Relaxed crystal structures

ErNiGa2 (Cmcm), relaxed in r2SCAN:
{"group": "Cmcm", "cell": {"a": 4.077, "b": 9.922, "c": 6.57}, "sites": [["Er", "4c", 0, 0.0725, 0.25], ["Ni", "4c", 0, 0.7904, 0.25], ["Ga", "8f", 0, 0.3562, 0.054]]}

DyNiZn (P-62m), relaxed in r2SCAN:
{"group": "P-62m", "cell": {"a": 6.966, "c": 3.715}, "sites": [["Dy", "3f", 0.4103, 0, 0], ["Ni", "1a", 0, 0, 0], ["Ni", "2d", "1/3", "2/3", 0.5], ["Zn", "3g", 0.7594, 0, 0.5]]}
